Relaxed structures from a DFT study of the recoil ejection of H from the surface of β-Si3N4(0001) with 6.0 OH and 6.0 NH per nm²

They can include metastable forms, forms that only their symmetry keeps from distorting, and reference structures, such as a clean host or a free molecule. Many lattices were held, and may come from another functional. Learned potentials proposed many of the starting structures, and made any amorphous part.

A slab (36 H, 60 N, 9 O and 45 Si atoms), relaxed in r2SCAN with the first 60 atoms held:
150
Lattice="13.1581 0 0 -6.5791 11.3953 0 0 0 22.3" pbc="T T F"
H 10.907 0.976 2
H 6.859 1.361 2
H 1.971 1.461 2
H 4.328 4.775 2
H 0.28 5.159 2
H 8.55 5.26 2
H -2.251 8.573 2
H 6.859 8.957 2
H 1.971 9.058 2
H 4.546 1.866 2.36
H -0.657 2.727 2.36
H 9.268 3.005 2.359
H -2.033 5.664 2.36
H 5.922 6.525 2.36
H 2.689 6.803 2.359
H 4.546 9.463 2.36
H -0.657 10.323 2.36
H -3.89 10.602 2.359
N 8.772 0 3.197
Si 10.487 0.212 3.197
Si 7.731 1.379 3.197
Si 1.52 2.207 3.197
N -0.203 2.392 3.197
N 4.609 2.426 3.197
N 8.752 2.779 3.197
N 2.193 3.798 3.197
Si 3.908 4.011 3.197
Si 1.152 5.177 3.197
Si 8.099 6.006 3.197
N -1.97 6.225 3.197
N 6.376 6.191 3.197
N 2.173 6.577 3.197
N -4.386 7.597 3.197
Si -2.672 7.809 3.197
Si 7.731 8.975 3.197
Si 1.52 9.804 3.197
N -0.203 9.989 3.197
N 4.609 10.023 3.197
N -4.406 10.375 3.197
N 4.386 0 4.649
N 10.985 1.02 4.649
N 1.97 1.372 4.649
N 6.782 1.406 4.649
Si 5.059 1.591 4.649
Si -1.152 2.42 4.649
Si 9.251 3.586 4.649
N -2.193 3.799 4.649
N 4.406 4.818 4.649
N 0.203 5.205 4.649
N 8.549 5.171 4.649
Si -1.52 5.389 4.649
Si 5.427 6.218 4.649
Si 2.672 7.384 4.649
N 4.386 7.597 4.649
N -2.173 8.617 4.649
N 1.97 8.969 4.649
N 6.782 9.003 4.649
Si 5.059 9.188 4.649
Si -1.152 10.017 4.649
Si -3.908 11.183 4.649
N 8.772 0 6.119
Si 10.493 0.198 6.096
Si 7.74 1.391 6.096
Si 1.505 2.21 6.096
N -0.222 2.396 6.101
N 4.615 2.409 6.1
N 8.764 2.793 6.1
N 2.193 3.799 6.119
Si 3.913 3.997 6.096
Si 1.161 5.189 6.096
Si 8.083 6.008 6.096
N -1.964 6.207 6.1
N 6.357 6.194 6.1
N 2.185 6.591 6.1
N -4.386 7.597 6.119
Si -2.666 7.796 6.096
Si 7.74 8.988 6.097
Si 1.505 9.806 6.096
N -0.222 9.993 6.1
N 4.615 10.005 6.1
N -4.394 10.39 6.101
N 10.995 0.994 7.549
N 1.942 1.377 7.549
N 6.8 1.429 7.549
N 4.416 4.792 7.549
N 0.22 5.227 7.549
N 8.521 5.175 7.549
N -2.163 8.591 7.549
N 1.942 8.973 7.549
N 6.8 9.026 7.549
Si 5.079 1.588 7.563
Si -1.165 2.405 7.564
Si 9.243 3.606 7.563
Si -1.5 5.386 7.564
Si 5.414 6.203 7.563
Si 2.665 7.404 7.563
Si 5.079 9.184 7.564
Si -1.165 10.002 7.563
Si -3.914 11.203 7.564
N 4.386 0.001 7.667
N -2.193 3.799 7.667
N 4.386 7.597 7.667
Si 10.469 0.222 9.015
Si 7.732 1.36 9.015
Si 1.536 2.218 9.015
N -0.168 2.415 8.971
N 4.571 2.446 8.97
N 8.754 2.737 8.971
Si 3.89 4.021 9.015
Si 1.152 5.158 9.015
Si 8.115 6.017 9.015
N -2.007 6.245 8.971
N 6.411 6.213 8.97
N 2.175 6.535 8.971
Si -2.689 7.819 9.016
Si 7.732 8.957 9.015
Si 1.536 9.814 9.016
N -0.168 10.012 8.971
N 4.571 10.043 8.971
N -4.404 10.334 8.971
N 8.772 0 9.142
N 2.193 3.799 9.142
N -4.386 7.598 9.142
H 4.103 1.824 9.635
H 9.527 2.643 9.635
H -0.473 3.131 9.635
H -2.474 5.623 9.636
H 2.948 6.44 9.634
H 6.107 6.93 9.635
H 4.104 9.421 9.635
H -3.632 10.24 9.635
H -0.473 10.729 9.635
H 1.872 0.439 10.256
O 10.923 1.092 10.321
O 6.751 1.319 10.32
O 2.062 1.391 10.322
H 11.843 1.403 10.255
H 6.02 1.958 10.25
H 8.452 4.237 10.257
O 4.344 4.89 10.321
O 0.173 5.116 10.322
H 5.264 5.203 10.254
O 8.641 5.19 10.321
H -0.557 5.757 10.256
H 1.872 8.035 10.256
O -2.236 8.689 10.322
O 6.752 8.915 10.321
H -1.316 9.001 10.256
O 2.061 8.987 10.322
H 6.022 9.555 10.254
